Relaxed surfaces of CsCdIn2As3 (P42/mmc)

Miller indices refer to the conventional cell with roughly a = 7.7 Å, c = 7.5 Å. A slab's termination, or an adsorbate's site, needn't be the most stable one. Unless it was free, the lattice is the bulk crystal's, which may come from another functional.

A (101) slab (24 As, 8 Cd, 8 Cs and 16 In atoms), relaxed in r2SCAN:
56
Lattice="10.7289 0 0 0 15.1388 0 0 0 27.1088" pbc="T T F"
Cs 5.208 11.326 8.604
Cs 0.091 15.133 8.652
As 3.919 7.668 9.127
As 1.365 3.712 9.287
As 3.919 15.045 9.289
As 1.345 11.427 9.492
Cd 6.375 0.114 9.922
In 9.613 3.854 9.943
Cd 6.345 7.408 9.862
In 9.576 11.29 10.068
In 2.67 5.745 10.556
In 2.744 1.858 10.771
In 2.634 9.383 10.775
As 8.121 1.86 10.871
As 8.068 5.713 10.921
As 7.942 9.433 10.878
As 8.023 13.277 10.879
In 2.699 13.305 10.97
As 4.038 3.848 12.101
In 6.72 3.762 12.113
As 1.395 7.494 12.137
As 1.385 0.079 12.245
Cd 9.468 7.634 12.163
As 4.03 11.301 12.251
In 6.747 11.37 12.283
Cd 9.415 15.111 12.306
Cs 0.062 3.818 13.477
Cs 5.37 7.57 13.487
Cs 5.455 0 13.621
Cs 0.034 11.388 13.632
In 4.078 3.8 14.826
Cd 1.411 7.541 14.803
Cd 1.357 0.065 14.945
As 6.795 3.732 14.858
As 9.44 7.648 14.864
In 4.106 11.331 14.996
As 6.788 11.417 15.008
As 9.43 15.063 14.972
In 8.126 5.736 16.139
As 2.883 1.863 16.231
As 2.802 5.707 16.23
As 2.704 9.429 16.238
As 2.758 13.283 16.188
In 8.192 1.814 16.333
In 8.082 9.427 16.337
In 8.156 13.315 16.553
In 1.249 3.72 17.041
Cd 4.45 7.683 17.186
In 1.212 11.424 17.166
Cd 4.481 14.977 17.247
As 9.481 3.858 17.617
As 6.907 7.476 17.82
As 9.46 11.282 17.822
As 6.906 0.099 17.982
Cs 5.618 3.756 18.505
Cs 0.005 7.564 18.457

A (111) slab (36 As, 12 Cd, 12 Cs and 24 In atoms), relaxed in r2SCAN:
84
Lattice="10.7289 0 0 0.0483 18.555 0 0 0 29.5102" pbc="T T F"
Cs 0.115 15.281 8.634
As 6.916 2.335 9.044
As 2.544 0.097 9.104
As 7.909 9.446 9.114
As 1.562 11.673 9.097
As 1.251 6.902 9.208
As 6.691 16.125 9.262
Cd 4.368 1.903 9.529
Cd 9.751 11.166 9.621
In 9.488 7.465 9.694
In 2.212 9.289 9.654
In 4.197 16.693 9.718
In 7.615 18.553 9.69
Cs 10.639 3.239 10.354
Cs 5.346 12.368 10.418
Cd 6.741 3.768 11.321
As 4.04 3.872 11.36
In 2.626 6.15 11.427
In 6.757 8.57 11.365
As 9.462 13.175 11.429
As 2.648 15.473 11.45
In 1.491 17.887 11.426
As 7.996 6.219 11.456
As 4.018 8.501 11.488
Cd 1.439 12.91 11.478
In 7.988 15.426 11.542
As 9.451 17.734 11.479
Cs 5.384 0.023 13.025
Cs 0.048 9.165 13.056
In 9.369 0.809 13.642
As 8.067 3.122 13.588
In 2.765 3.17 13.558
Cd 9.377 5.49 13.613
In 8.139 12.382 13.579
Cd 4.036 14.759 13.614
As 1.366 0.824 13.669
As 1.359 5.424 13.653
In 4.023 10.033 13.702
As 6.758 10.04 13.672
As 2.77 12.383 13.693
As 6.73 14.636 13.715
Cs 5.413 6.204 14.755
Cs 0.072 15.481 14.755
As 8.055 0.024 15.817
As 4.067 2.368 15.838
In 6.803 2.374 15.808
As 9.459 11.583 15.841
As 4.144 16.326 15.796
In 2.687 0.025 15.931
Cd 1.448 6.917 15.897
As 9.466 6.983 15.858
As 2.759 9.285 15.922
In 1.456 11.598 15.868
Cd 6.838 16.203 15.896
In 8.06 9.237 15.952
Cs 0.049 3.242 16.454
Cs 5.442 12.384 16.485
As 6.808 3.906 18.022
As 1.422 13.228 18.031
In 2.886 15.536 17.968
Cd 9.435 18.052 18.032
In 4.069 3.838 18.145
As 2.83 6.188 18.054
In 8.2 6.257 18.083
In 9.383 13.075 18.085
As 8.226 15.489 18.06
As 1.412 17.787 18.081
As 6.786 8.535 18.15
Cd 4.084 8.64 18.189
Cs 5.48 0.039 19.092
Cs 0.186 9.168 19.156
In 1.337 4.942 19.816
In 3.259 12.409 19.821
In 6.677 14.269 19.792
Cd 1.075 1.241 19.889
In 8.613 3.118 19.856
Cd 6.457 10.504 19.981
As 4.183 14.837 20.248
As 9.574 5.505 20.302
As 9.264 0.734 20.413
As 2.916 2.961 20.397
As 8.281 12.31 20.406
As 3.909 10.072 20.467
Cs 10.759 15.681 20.876

A (212) slab (30 As, 10 Cd, 10 Cs and 20 In atoms), relaxed in r2SCAN with the first 23 atoms held:
70
Lattice="10.7289 0 0 -5.3403 16.0611 0 0 0 29.0209" pbc="T T F"
In 8.107 6.215 12.631
As 2.743 6.255 12.617
As 6.76 0.464 13.246
As -1.275 8.495 13.246
In 1.443 8.483 13.213
Cs 0.072 12.51 13.246
In 4.042 0.476 13.28
As 2.743 2.703 13.876
In 8.107 2.743 13.862
Cd 4.09 4.927 14.51
As 6.766 4.929 14.516
Cs 5.437 8.942 14.51
Cd -3.945 12.958 14.51
As 4.108 12.956 14.505
As -2.598 15.182 15.145
In 2.767 15.142 15.159
In 1.443 1.348 15.741
As 9.454 1.36 15.775
Cs 0.072 5.375 15.775
In -1.298 9.402 15.808
As 1.42 9.39 15.775
As -2.598 11.63 16.404
In 2.767 11.67 16.39
As -4.062 14.686 8.131
As 7.938 1.105 8.699
In 4.171 15.083 8.691
In 2.236 0.785 9.218
As -1.413 10.992 9.151
As 1.601 3.247 9.268
Cd 9.793 2.625 9.651
Cs 0.05 7.119 9.668
Cd 1.008 11.539 9.734
In -2.696 13.219 9.966
As 2.699 13.487 10.199
Cs 5.434 3.61 10.635
As 6.798 7.503 10.627
In 1.39 15.754 10.619
As -1.322 15.544 10.762
In 4.302 7.821 11.191
In -2.656 9.841 11.226
As 2.644 9.854 11.269
Cd 1.477 3.871 11.857
Cd 4.123 12.004 11.924
As -1.234 4.031 11.977
As -3.947 12.021 12.008
Cs 5.434 15.82 12.341
Cs 5.43 2.02 16.636
Cd 6.834 5.838 17.014
As 4.12 5.862 17.047
As 1.373 13.849 17.063
Cd -1.331 14.054 17.162
In 2.754 8.038 17.731
As -2.518 8.038 17.8
In 6.576 10.116 17.832
Cs 5.455 14.288 18.236
As 1.444 2.302 18.292
In 9.447 2.137 18.385
As 4.083 10.341 18.433
As 8.168 4.429 18.894
In 2.752 4.598 18.967
Cd -0.862 6.406 19.309
Cs 0.089 10.888 19.255
Cd 1.092 15.239 19.374
As -1.453 14.658 19.775
In 3.24 1.048 19.852
As 1.581 6.87 19.862
As 8.29 0.701 20.326
In 6.706 2.747 20.348
Cs 5.465 6.92 20.456
As 4.22 3.244 20.883
